Relaxed crystal structures

GdPdSb2 (P4/nmm), relaxed in r2SCAN:
{"group": "P4/nmm", "origin": 2, "cell": {"a": 4.434, "c": 9.715}, "sites": [["Gd", "2c", 0.25, 0.25, 0.2493], ["Pd", "2a", 0.75, 0.25, 0], ["Sb", "2b", 0.75, 0.25, 0.5], ["Sb", "2c", 0.25, 0.25, 0.843]]}

PdAuZnGa (P4/nmm), relaxed in r2SCAN:
{"group": "P4/nmm", "origin": 2, "cell": {"a": 4.338, "c": 6.443}, "sites": [["Ga", "2a", 0.75, 0.25, 0], ["Zn", "2b", 0.75, 0.25, 0.5], ["Pd", "2c", 0.25, 0.25, 0.2299], ["Au", "2c", 0.25, 0.25, 0.7379]]}

PdAuZnGa (P4/nmm), relaxed in PBE:
{"group": "P4/nmm", "origin": 2, "cell": {"a": 4.396, "c": 6.497}, "sites": [["Pd", "2a", 0.75, 0.25, 0], ["Au", "2b", 0.75, 0.25, 0.5], ["Ga", "2c", 0.25, 0.25, 0.2283], ["Zn", "2c", 0.25, 0.25, 0.7587]]}

MgPdAuIn (P4/nmm), relaxed in PBE:
{"group": "P4/nmm", "origin": 2, "cell": {"a": 4.667, "c": 6.644}, "sites": [["Pd", "2a", 0.75, 0.25, 0], ["Au", "2b", 0.75, 0.25, 0.5], ["In", "2c", 0.25, 0.25, 0.2338], ["Mg", "2c", 0.25, 0.25, 0.7565]]}

PdPbBi2 (P4/nmm), relaxed in r2SCAN:
{"group": "P4/nmm", "origin": 2, "cell": {"a": 4.762, "c": 9.489}, "sites": [["Pb", "2c", 0.25, 0.25, 0.2027], ["Pd", "2a", 0.75, 0.25, 0], ["Bi", "2b", 0.75, 0.25, 0.5], ["Bi", "2c", 0.25, 0.25, 0.8274]]}

AcPdBi2 (P4/nmm), relaxed in r2SCAN:
{"group": "P4/nmm", "origin": 2, "cell": {"a": 4.787, "c": 10.327}, "sites": [["Ac", "2c", 0.25, 0.25, 0.238], ["Pd", "2a", 0.75, 0.25, 0], ["Bi", "2b", 0.75, 0.25, 0.5], ["Bi", "2c", 0.25, 0.25, 0.8592]]}

AcPdBiSb (P4/nmm), relaxed in r2SCAN:
{"group": "P4/nmm", "origin": 2, "cell": {"a": 4.675, "c": 10.564}, "sites": [["Ac", "2c", 0.25, 0.25, 0.2372], ["Pd", "2a", 0.75, 0.25, 0], ["Bi", "2b", 0.75, 0.25, 0.5], ["Sb", "2c", 0.25, 0.25, 0.8695]]}

AcPdBiTe (P4/nmm), relaxed in PBE:
{"group": "P4/nmm", "origin": 2, "cell": {"a": 4.622, "c": 10.732}, "sites": [["Ac", "2c", 0.25, 0.25, 0.2336], ["Pd", "2a", 0.75, 0.25, 0], ["Bi", "2b", 0.75, 0.25, 0.5], ["Te", "2c", 0.25, 0.25, 0.8488]]}

AcPdPbBi (P4/nmm), relaxed in r2SCAN:
{"group": "P4/nmm", "origin": 2, "cell": {"a": 4.779, "c": 10.275}, "sites": [["Ac", "2c", 0.25, 0.25, 0.2267], ["Pd", "2a", 0.75, 0.25, 0], ["Pb", "2b", 0.75, 0.25, 0.5], ["Bi", "2c", 0.25, 0.25, 0.8476]]}

AcPdPbBi (P4/nmm), relaxed in PBE:
{"group": "P4/nmm", "origin": 2, "cell": {"a": 4.818, "c": 10.237}, "sites": [["Ac", "2c", 0.25, 0.25, 0.2373], ["Pd", "2a", 0.75, 0.25, 0], ["Bi", "2b", 0.75, 0.25, 0.5], ["Pb", "2c", 0.25, 0.25, 0.8538]]}

PdTlBi2 (P4/nmm), relaxed in r2SCAN:
{"group": "P4/nmm", "origin": 2, "cell": {"a": 4.554, "c": 11.423}, "sites": [["Tl", "2c", 0.25, 0.25, 0.256], ["Pd", "2a", 0.75, 0.25, 0], ["Bi", "2b", 0.75, 0.25, 0.5], ["Bi", "2c", 0.25, 0.25, 0.868]]}

CePdBi2 (P4/nmm), relaxed in r2SCAN:
{"group": "P4/nmm", "origin": 2, "cell": {"a": 4.658, "c": 9.854}, "sites": [["Ce", "2c", 0.25, 0.25, 0.2337], ["Pd", "2a", 0.75, 0.25, 0], ["Bi", "2b", 0.75, 0.25, 0.5], ["Bi", "2c", 0.25, 0.25, 0.8411]]}
